Relaxed structures from a DFT study of these cases:
- an inhibitor layer of aniline (bound by aniline + OH* → C6H6N* + H2O) on amorphous Al2O3 with 7.2 OH per nm²
- a full inhibitor layer of aniline (bound by aniline + OH* → C6H6N* + H2O) on amorphous Al2O3 with 7.2 OH per nm²

They can include metastable forms and reference structures, such as a clean host or a free molecule. Learned potentials proposed many of the starting structures, and made any amorphous part.

A slab (Al36H14O61), relaxed in r2SCAN+rVV10 with the first 52 atoms held:
111
Lattice="10.3634 0 0 -0.0736 10.699 0 0 0 30" pbc="T T F"
H 0.559 4.656 6
H 9.607 0.713 6.199
H 5.632 10.403 6.731
O 0.467 5.129 6.829
O 9.748 10.666 6.761
H 9.216 6.821 7.071
O 5.081 10.394 7.52
H 5.85 3.325 7.611
H 1.074 0.032 7.696
O 8.667 6.339 7.703
O 9.895 2.857 7.856
O 7.309 9.059 7.923
O 7.394 1.112 8.008
O 5.21 2.731 8.013
O 2.407 3.369 8.13
Al 9.449 4.684 8.081
Al 1.776 5.05 8.104
O 2.843 6.349 8.106
Al 8.641 10.293 8.097
O 1.708 0.529 8.281
Al 1.059 2.227 8.485
Al 5.694 1.061 8.626
O 7.882 4.029 8.639
O 9.609 8.793 8.656
Al 8.473 2.212 8.85
Al 5.698 9.097 8.78
Al 8.071 7.672 8.858
O 3.776 9.044 9.201
Al 3.864 3.176 9.336
O 0.419 4.942 9.326
O 9.387 0.712 9.424
Al 3.141 7.388 9.432
O 4.031 1.361 9.509
O 6.329 7.542 9.528
Al 2.936 10.63 9.5
O 5.972 10.427 9.972
Al 6.879 4.149 10.114
O 0.801 2.328 10.245
O 5.134 4.168 10.174
Al 10.305 8.272 10.16
O 1.593 7.613 10.329
O 9.011 7.104 10.36
O 7.605 2.534 10.503
O 2.728 4.054 10.619
Al 0.226 0.58 10.739
O 4.096 6.629 10.674
Al 0.954 4.024 10.781
O 1.936 10.629 10.955
O 7.274 5.504 11.122
Al 5.875 6.843 11.183
O 9.971 9.604 11.252
Al 4.009 4.947 11.604
Al 5.876 10.121 11.641
Al 8.894 5.927 11.706
O 10.07 4.555 11.958
Al 8.005 1.817 12.094
Al 1.992 7.278 12.08
O 9.726 1.315 12.2
O 6.366 8.453 12.194
O 4.379 10.545 12.501
O 6.867 0.555 12.586
O 2.479 5.652 12.567
O 5.236 5.975 12.619
O 0.283 7.434 12.671
Al 2.545 10.401 12.684
O 4.491 3.604 12.81
Al 10.1 9.138 12.902
O 2.749 8.532 13.067
O 7.603 3.12 13.177
O 2.299 1.443 13.297
O 8.629 5.928 13.515
O 0.889 10.241 13.523
Al 0.371 1.227 13.715
Al 3.504 2.549 13.797
Al 6.012 3.341 13.811
Al 9.706 4.348 13.835
Al 7.073 8.514 13.872
Al 5.362 0.233 14.039
O 8.821 8.611 13.955
Al 2.261 5.396 14.297
Al 5.145 6.153 14.322
O 0.224 2.89 14.364
O 5.056 1.912 14.496
Al 9.957 7.05 14.458
O 0.563 5.526 14.556
H 1.619 3.339 14.836
O 2.58 3.715 14.804
O 6.501 7.151 14.803
O 6.622 9.988 14.793
O 9.411 0.843 14.928
O 6.039 4.726 14.933
O 3.501 6.552 14.884
Al 2.854 8.347 14.935
O 3.893 9.993 14.91
Al 7.657 5.631 15.102
O 0.993 8.055 15.174
O 8.652 4.157 15.358
Al 8.032 10.661 15.685
Al 9.245 2.509 15.778
O 8.863 6.759 15.946
H 3.912 10.06 15.882
H 0.847 8.369 16.076
O 7.609 1.597 16.305
H 8.571 7.604 16.349
O 3.031 8.6 16.691
O 8.434 9.418 16.832
H 7.096 1.835 17.077
O 10.14 2.426 17.251
H 3.055 7.854 17.288
H 8.967 9.655 17.592
H 0.098 3.223 17.669
